Relaxed structures: Pm-3m ScAl3(111) on P-3m1 ZrSe2(0001)

3 cells of ScAl3(111) on 7 of ZrSe2(0001), with [1-21] along [5-4-10]; the film is strained by +0.5% and +0.5% in the plane and +0.0% along its normal. The learned potential PET-MAD placed the film on the substrate, for up to three pairs of terminations. DFT then relaxed up to 6 Å on each side of the interface, with the rest of the substrate held and the rest of the film rigid, and the same atoms of each slab alone.

The interface (45 Al, 15 Sc, 56 Se and 28 Zr atoms), relaxed in r2SCAN+rVV10:
144
Lattice="-1.898 9.862 0 -7.5918 -6.5747 0 0 0 48" pbc="T T F"
Se -7.59 -2.192 7.22
Se -3.795 -2.192 7.22
Se -5.692 1.095 7.22
Se -1.897 1.095 7.22
Se -7.59 4.383 7.22
Se -3.795 4.383 7.22
Se -1.897 7.67 7.22
Zr -5.699 -3.296 8.783
Zr -7.597 -0.009 8.783
Zr -3.801 -0.009 8.783
Zr -5.699 3.279 8.783
Zr -1.903 3.279 8.783
Zr -3.801 6.566 8.783
Zr -1.903 9.853 8.783
Se -7.593 -4.382 10.34
Se -5.695 -1.094 10.34
Se -1.899 -1.095 10.34
Se -7.593 2.193 10.34
Se -3.797 2.193 10.34
Se -5.695 5.48 10.34
Se -1.899 5.48 10.34
Se -7.592 -2.192 13.359
Se -3.796 -2.192 13.359
Se -5.694 1.096 13.359
Se -1.898 1.096 13.359
Se -7.592 4.383 13.359
Se -3.796 4.383 13.359
Se -1.898 7.67 13.359
Zr -5.694 -3.287 14.926
Zr -7.592 0 14.926
Zr -3.796 0 14.926
Zr 0 0 14.926
Zr -5.694 3.287 14.926
Zr -1.898 3.287 14.926
Zr -3.796 6.575 14.926
Se -7.592 -4.383 16.494
Se -5.694 -1.096 16.494
Se -1.898 -1.096 16.494
Se -7.592 2.192 16.494
Se -3.796 2.192 16.494
Se -5.694 5.479 16.494
Se -1.898 5.479 16.494
Se -7.592 -2.192 19.551
Se -3.796 -2.192 19.551
Se -5.694 1.096 19.551
Se -1.898 1.096 19.551
Se -7.592 4.383 19.551
Se -3.796 4.383 19.551
Se -1.898 7.67 19.551
Zr -5.694 -3.287 21.119
Zr -7.592 0 21.119
Zr -3.796 0 21.119
Zr 0 0 21.119
Zr -5.694 3.287 21.119
Zr -1.898 3.287 21.119
Zr -3.796 6.575 21.119
Se -7.592 -4.383 22.686
Se -5.694 -1.096 22.686
Se -1.898 -1.096 22.686
Se -7.592 2.192 22.686
Se -3.796 2.192 22.686
Se -5.694 5.479 22.686
Se -1.898 5.479 22.686
Se -7.556 -2.171 25.624
Se -1.922 1.086 25.627
Se -3.798 4.446 25.623
Se -3.794 -2.173 25.718
Se -5.683 1.133 25.664
Se -7.614 4.406 25.65
Se -1.892 7.668 25.674
Zr -5.729 -3.288 27.211
Zr -7.578 -0.003 27.183
Zr -0.037 0.034 27.183
Zr -3.803 0.051 27.219
Zr -1.901 3.31 27.151
Zr -5.672 3.351 27.172
Zr -3.786 6.588 27.231
Se -7.668 -4.36 28.843
Se -7.586 2.221 28.771
Se -3.767 2.282 28.836
Se -5.679 -1.07 28.895
Se -1.898 -1.077 28.901
Se -1.861 5.439 28.85
Se -5.721 5.508 28.891
Sc -3.78 -2.143 30.97
Sc -1.889 3.329 31.081
Al -7.517 -5.437 31.345
Al -4.767 2.738 31.327
Al -6.626 -2.747 31.45
Al -8.566 -0.455 31.352
Al -5.646 0.135 31.365
Al -6.729 4.961 31.365
Al -3.735 5.551 31.447
Al -2.764 8.193 31.369
Al -2.882 0.617 31.45
Sc -7.578 2.237 31.476
Al -7.901 -3.786 33.66
Al -5.029 -3.213 33.681
Sc -6.944 -1.024 33.716
Al -4.079 -0.536 33.687
Sc -1.231 0.025 33.714
Al -3.134 2.245 33.663
Sc -5.076 4.42 33.716
Al -2.2 4.959 33.666
Al -4.125 7.164 33.681
Al -8.851 1.13 33.772
Al -5.982 1.686 33.771
Al -7.904 3.89 33.771
Sc -6.305 -4.342 36.079
Al -8.202 -2.148 36.082
Al -5.36 -1.602 36.081
Al -2.508 -1.052 36.082
Al -7.253 0.591 36.077
Sc -4.407 1.137 36.079
Al -1.559 1.687 36.077
Al -9.156 2.781 36.081
Al -6.304 3.331 36.082
Al -3.462 3.877 36.081
Al -5.355 6.07 36.077
Sc -2.51 6.616 36.079
Sc -3.774 -2.146 38.393
Sc -7.57 2.238 38.393
Sc -1.876 3.333 38.393
Al -7.563 -5.427 38.455
Al -6.618 -2.708 38.455
Al -8.533 -0.497 38.456
Al -5.665 0.052 38.455
Al -2.839 0.598 38.456
Al -4.72 2.771 38.455
Al -6.635 4.981 38.456
Al -3.767 5.531 38.455
Al -2.822 8.25 38.455
Al -7.862 -3.8 40.846
Al -5.061 -3.256 40.849
Sc -6.94 -1.047 40.768
Al -4.097 -0.479 40.846
Sc -1.246 0.048 40.768
Al -8.857 1.128 40.849
Al -5.964 1.679 40.846
Al -3.163 2.223 40.849
Al -7.893 3.904 40.846
Sc -5.042 4.431 40.768
Al -2.199 5 40.846
Al -4.066 7.157 40.846

The strained slab of Pm-3m ScAl3(111) alone (45 Al and 15 Sc atoms), relaxed in r2SCAN+rVV10:
60
Lattice="-1.898 9.862 0 -7.5918 -6.5747 0 0 0 23.04" pbc="T T F"
Al -7.561 -5.405 6.699
Al -6.627 -2.709 6.7
Al -8.553 -0.484 6.69
Al -5.663 0.074 6.7
Al -2.86 0.612 6.69
Al -4.729 2.77 6.7
Al -6.656 4.995 6.69
Al -3.765 5.553 6.699
Al -2.831 8.249 6.7
Sc -3.786 -2.135 6.845
Sc -7.582 2.248 6.845
Sc -1.888 3.344 6.845
Al -7.877 -3.786 9.136
Al -5.064 -3.25 9.141
Al -4.101 -0.47 9.142
Al -8.86 1.134 9.141
Al -5.979 1.693 9.136
Al -3.166 2.229 9.141
Al -7.897 3.913 9.142
Al -2.203 5.009 9.142
Al -4.082 7.172 9.136
Sc -6.946 -1.04 9.19
Sc -1.252 0.055 9.19
Sc -5.048 4.438 9.19
Sc -6.311 -4.329 11.518
Al -8.208 -2.135 11.522
Al -5.366 -1.59 11.52
Al -2.514 -1.039 11.522
Al -7.259 0.604 11.516
Sc -4.413 1.15 11.518
Al -1.565 1.699 11.516
Al -9.162 2.793 11.52
Al -6.31 3.344 11.522
Al -3.468 3.889 11.52
Al -5.361 6.083 11.516
Sc -2.516 6.629 11.518
Sc -3.78 -2.133 13.832
Sc -7.576 2.25 13.832
Sc -1.882 3.346 13.832
Al -7.569 -5.414 13.894
Al -6.624 -2.695 13.894
Al -8.539 -0.485 13.895
Al -5.671 0.065 13.894
Al -2.845 0.611 13.895
Al -4.726 2.784 13.894
Al -6.641 4.994 13.895
Al -3.773 5.543 13.894
Al -2.828 8.263 13.894
Sc -6.946 -1.035 16.207
Sc -1.252 0.061 16.207
Sc -5.048 4.444 16.207
Al -7.868 -3.788 16.286
Al -5.067 -3.243 16.288
Al -4.103 -0.467 16.286
Al -8.863 1.14 16.288
Al -5.97 1.691 16.286
Al -3.169 2.236 16.288
Al -7.899 3.916 16.286
Al -2.205 5.012 16.286
Al -4.072 7.17 16.286
